Relaxed crystal structures

MgZnS2 (R3m), relaxed in HSE06:
{"group": "R3m", "cell": {"a": 3.922, "c": 19.245}, "sites": [["Mg", "3a", 0, 0, 0], ["Zn", "3a", 0, 0, 0.5005], ["S", "3a", 0, 0, 0.1277], ["S", "3a", 0, 0, 0.6225]]}

MgZnPN3 (Cc), relaxed in HSE06:
{"group": "Cc", "cell": {"a": 9.51, "b": 5.533, "c": 4.851, "beta": 89.94}, "sites": [["P", "4a", 0, 0.1608, 0], ["Mg", "4a", 0.1642, 0.3333, 0.5047], ["Zn", "4a", 0.8355, 0.3398, 0.4939], ["N", "4a", -0.0031, 0.1136, 0.652], ["N", "4a", 0.1435, 0.3008, 0.0748], ["N", "4a", 0.8596, 0.3066, 0.0809]]}

MgZnTaN3 (Cc), relaxed in HSE06:
{"group": "Cc", "cell": {"a": 9.981, "b": 5.837, "c": 5.337, "beta": 89.93}, "sites": [["Ta", "4a", 0, 0.1693, 0], ["Mg", "4a", 0.1706, 0.336, 0.4968], ["Zn", "4a", 0.8283, 0.3408, 0.4908], ["N", "4a", -0.0005, 0.1499, 0.6295], ["N", "4a", 0.1582, 0.3236, 0.1037], ["N", "4a", 0.8445, 0.33, 0.1081]]}

MgZnNF (I41md), relaxed in HSE06:
{"group": "I4_1md", "cell": {"a": 4.158, "c": 10.022}, "sites": [["N", "4a", 0, 0, 0], ["Mg", "4a", 0, 0, 0.2183], ["F", "4a", 0, 0, 0.4603], ["Zn", "4a", 0, 0, 0.7978]]}

Mg2ZnO3 (Cmcm), relaxed in HSE06:
{"group": "Cmcm", "cell": {"a": 4.224, "b": 12.698, "c": 4.225}, "sites": [["Zn", "4c", 0, 0.0838, 0.25], ["Mg", "4c", 0, 0.4176, 0.25], ["Mg", "4c", 0, 0.7492, 0.25], ["O", "4c", 0, 0.253, 0.25], ["O", "4c", 0, 0.5827, 0.25], ["O", "4c", 0, 0.9147, 0.25]]}

Mg2ZnO3 (Cmc21), relaxed in HSE06:
{"group": "Cmc2_1", "cell": {"a": 9.79, "b": 5.65, "c": 5.137}, "sites": [["Zn", "4a", 0, 0.1677, 0], ["Mg", "8b", 0.1664, 0.3323, 0.498], ["O", "4a", 0, 0.1679, 0.611], ["O", "8b", 0.168, 0.3354, 0.1128]]}
